Relaxed structures from a DFT study of these cases:
- F in place of one W atom in the top plane of the W(110) surface
- F in place of one W atom 2.2 Å below the W(110) surface
- F in place of one W atom 4.4 Å below the W(110) surface

They can include metastable forms, forms that only their symmetry keeps from distorting, and reference structures, such as a clean host or a free molecule. Many lattices were held, and may come from another functional. Learned potentials proposed many of the starting structures, and made any amorphous part.

A slab (1 F and 47 W atoms), relaxed in rev-vdW-DF2 with the first 16 atoms held:
48
Lattice="7.7703 0 0 -2.5901 7.3259 0 0 0 24.7" pbc="T T F"
W 0 0 5.5
W 2.59 0.916 5.5
W 5.18 1.831 5.5
W 0 2.747 5.5
W 2.59 3.663 5.5
W 5.18 4.579 5.5
W 0 5.494 5.5
W 2.59 6.41 5.5
W 3.885 0 7.743
W 6.475 0.916 7.743
W 1.295 1.831 7.743
W 3.885 2.747 7.743
W -1.295 3.663 7.743
W 1.295 4.579 7.743
W 3.885 5.494 7.743
W -1.295 6.41 7.743
W 0.002 0.002 9.993
W 2.588 0.913 9.981
W 5.179 1.83 9.987
W 0.001 2.748 9.993
W 2.589 3.662 9.987
W 5.182 4.581 9.983
W 0.001 5.497 9.993
W 2.591 6.411 9.993
W 3.887 0.004 12.23
W 6.486 0.912 12.235
W 1.298 1.835 12.23
W 3.886 2.748 12.215
W 6.475 3.662 12.219
W 1.288 4.588 12.235
W 3.884 5.494 12.219
W -1.297 6.408 12.228
W 2.568 0.885 14.482
W 5.186 1.836 14.462
W -0.006 2.751 14.473
W 2.592 3.67 14.462
W 5.193 4.598 14.478
W -0.012 5.495 14.499
W 2.595 6.406 14.473
W -2.585 7.315 14.499
W 6.433 0.981 16.595
W 1.232 1.855 16.593
W 3.835 2.676 16.596
W 1.37 4.561 16.595
W 1.338 7.274 16.593
W 6.43 3.686 16.668
W 3.922 5.46 16.668
F 5.624 5.208 17.929

A slab (1 F and 47 W atoms), relaxed in rev-vdW-DF2 with the first 16 atoms held:
48
Lattice="7.7703 0 0 -2.5901 7.3259 0 0 0 24.7" pbc="T T F"
W 0 0 5.5
W 2.59 0.916 5.5
W 5.18 1.831 5.5
W 0 2.747 5.5
W 2.59 3.663 5.5
W 5.18 4.579 5.5
W 0 5.494 5.5
W 2.59 6.41 5.5
W 3.885 0 7.743
W 6.475 0.916 7.743
W 1.295 1.831 7.743
W 3.885 2.747 7.743
W -1.295 3.663 7.743
W 1.295 4.579 7.743
W 3.885 5.494 7.743
W -1.295 6.41 7.743
W 2.589 0.915 9.983
W 5.179 1.832 9.986
W -0.001 2.747 9.993
W 2.589 3.664 9.985
W 5.182 4.58 9.984
W -0.002 5.496 9.991
W 2.591 6.41 9.994
W 5.179 7.324 9.991
W 3.883 0 12.22
W 6.483 0.908 12.237
W 1.294 1.835 12.222
W 3.889 2.743 12.216
W 6.473 3.662 12.225
W 1.289 4.583 12.233
W 3.888 5.492 12.228
W -1.292 6.408 12.23
W 5.176 1.844 14.45
W 7.764 0.005 14.51
W 2.573 0.893 14.468
W -0.011 2.744 14.487
W 2.587 3.662 14.452
W 5.19 4.608 14.486
W -0.01 5.502 14.5
W 2.594 6.416 14.491
W 1.366 1.889 16.597
W 3.912 2.755 16.616
W 6.47 3.607 16.606
W 1.349 4.551 16.601
W 3.844 5.452 16.636
W 1.269 7.313 16.564
W 6.473 0.962 16.665
F 4.494 6.804 18.097

A slab (1 F and 47 W atoms), relaxed in rev-vdW-DF2 with the first 16 atoms held:
48
Lattice="7.7703 0 0 -2.5901 7.3259 0 0 0 24.7" pbc="T T F"
W 0 0 5.5
W 2.59 0.916 5.5
W 5.18 1.831 5.5
W 0 2.747 5.5
W 2.59 3.663 5.5
W 5.18 4.579 5.5
W 0 5.494 5.5
W 2.59 6.41 5.5
W 3.885 0 7.743
W 6.475 0.916 7.743
W 1.295 1.831 7.743
W 3.885 2.747 7.743
W -1.295 3.663 7.743
W 1.295 4.579 7.743
W 3.885 5.494 7.743
W -1.295 6.41 7.743
W -0.001 0.003 9.983
W 2.59 0.916 9.986
W 5.181 1.828 9.983
W -0.006 2.752 9.995
W 2.587 3.662 9.983
W 5.18 4.578 9.991
W 0.003 5.495 9.983
W 2.596 6.405 9.995
W 3.876 0.006 12.205
W 6.475 0.916 12.219
W 1.304 1.825 12.205
W 3.896 2.763 12.227
W 6.469 3.667 12.23
W 1.295 4.578 12.219
W 3.891 5.49 12.23
W -1.306 6.394 12.227
W 2.59 0.915 14.445
W 0.027 2.726 14.427
W 2.561 6.429 14.427
W 5.17 1.837 14.47
W 2.598 3.656 14.468
W -0.01 5.499 14.468
W -2.582 7.32 14.468
F 5.187 4.583 15.073
W -1.273 3.644 16.508
W 3.86 5.509 16.506
W 6.474 0.913 16.604
W 3.816 2.649 16.635
W 1.293 4.577 16.604
W -1.228 6.506 16.634
W 1.281 1.84 16.655
W 1.305 7.315 16.655

A slab (1 F and 47 W atoms), relaxed in rev-vdW-DF2 with the first 16 atoms held:
48
Lattice="7.7703 0 0 -2.5901 7.3259 0 0 0 24.7" pbc="T T F"
W 0 0 5.5
W 2.59 0.916 5.5
W 5.18 1.831 5.5
W 0 2.747 5.5
W 2.59 3.663 5.5
W 5.18 4.579 5.5
W 0 5.494 5.5
W 2.59 6.41 5.5
W 3.885 0 7.743
W 6.475 0.916 7.743
W 1.295 1.831 7.743
W 3.885 2.747 7.743
W -1.295 3.663 7.743
W 1.295 4.579 7.743
W 3.885 5.494 7.743
W -1.295 6.41 7.743
W 0.001 0.007 9.983
W 2.586 0.91 9.983
W 5.179 1.832 9.991
W -0.001 2.75 9.995
W 2.591 3.662 9.991
W 5.183 4.582 9.995
W 0.007 5.497 9.983
W 2.593 6.41 9.996
W 3.879 0.008 12.226
W 6.471 0.922 12.236
W 1.305 1.828 12.227
W 3.863 2.716 12.187
W -1.244 3.675 12.213
W 1.302 4.576 12.236
W 3.879 5.546 12.213
W -1.291 6.416 12.22
F 4.757 3.979 13.806
W 2.582 0.904 14.475
W 0.011 2.718 14.477
W -0.048 5.467 14.459
W 2.559 6.411 14.478
W 5.17 7.272 14.46
W 5.194 1.818 14.554
W 2.573 3.671 14.555
W 6.451 0.865 16.637
W 1.288 1.789 16.648
W 6.478 3.597 16.603
W 1.255 4.537 16.637
W 3.823 5.474 16.602
W -1.346 6.339 16.56
W 1.258 7.305 16.647
W 3.877 2.736 16.684

A slab (1 F and 47 W atoms), relaxed in rev-vdW-DF2 with the first 16 atoms held:
48
Lattice="7.7703 0 0 -2.5901 7.3259 0 0 0 24.7" pbc="T T F"
W 0 0 5.5
W 2.59 0.916 5.5
W 5.18 1.831 5.5
W 0 2.747 5.5
W 2.59 3.663 5.5
W 5.18 4.579 5.5
W 0 5.494 5.5
W 2.59 6.41 5.5
W 3.885 0 7.743
W 6.475 0.916 7.743
W 1.295 1.831 7.743
W 3.885 2.747 7.743
W -1.295 3.663 7.743
W 1.295 4.579 7.743
W 3.885 5.494 7.743
W -1.295 6.41 7.743
W 7.766 0.001 9.999
W 2.574 0.893 10.011
W 5.17 1.835 9.972
W 0.003 2.747 9.991
W 2.597 3.655 9.972
W 5.19 4.592 9.954
W 0.003 5.491 9.999
W 2.589 6.413 9.991
W 3.861 -0.001 12.224
W 6.456 0.958 12.204
W 1.302 1.808 12.224
W 3.9 2.768 12.209
W -1.254 3.684 12.163
W 1.341 4.575 12.204
W 3.891 5.54 12.163
F -1.717 5.813 12.814
W 0.017 2.774 14.45
W 2.61 6.435 14.45
W -0.013 0.083 14.473
W 2.612 0.946 14.456
W 5.186 1.867 14.462
W 2.622 3.68 14.462
W 5.184 4.584 14.495
W 0.083 5.51 14.473
W 3.904 0.037 16.632
W 6.522 0.934 16.622
W 1.324 1.862 16.632
W 3.894 2.759 16.629
W -1.286 3.679 16.613
W 1.297 4.629 16.622
W 3.897 5.508 16.613
W -1.265 6.452 16.588

A slab (1 F and 47 W atoms), relaxed in rev-vdW-DF2 with the first 16 atoms held:
48
Lattice="7.7703 0 0 -2.5901 7.3259 0 0 0 24.7" pbc="T T F"
W 0 0 5.5
W 2.59 0.916 5.5
W 5.18 1.831 5.5
W 0 2.747 5.5
W 2.59 3.663 5.5
W 5.18 4.579 5.5
W 0 5.494 5.5
W 2.59 6.41 5.5
W 3.885 0 7.743
W 6.475 0.916 7.743
W 1.295 1.831 7.743
W 3.885 2.747 7.743
W -1.295 3.663 7.743
W 1.295 4.579 7.743
W 3.885 5.494 7.743
W -1.295 6.41 7.743
W 2.58 0.931 9.982
W 5.183 1.829 9.976
W -0.004 2.749 9.998
W 2.586 3.666 9.979
W 5.163 4.583 9.983
W -0.023 5.51 9.952
W 2.587 6.413 9.998
W -2.579 7.318 9.998
F -0.456 5.823 12.146
W 3.886 0.048 12.225
W 6.491 0.905 12.214
W 1.316 1.801 12.218
W 3.91 2.729 12.219
W 6.43 3.645 12.225
W 1.372 4.524 12.215
W 3.92 5.485 12.219
W -2.566 7.309 14.444
W 2.594 0.919 14.476
W 5.19 1.824 14.48
W 0.008 2.741 14.456
W 2.599 3.657 14.478
W 5.178 4.573 14.475
W 0.002 5.492 14.534
W 2.599 6.405 14.456
W 6.519 0.884 16.616
W 1.301 1.827 16.629
W 3.903 2.734 16.632
W -1.285 3.635 16.638
W 1.279 4.589 16.635
W 3.891 5.489 16.629
W -1.277 6.397 16.629
W 1.325 7.325 16.638
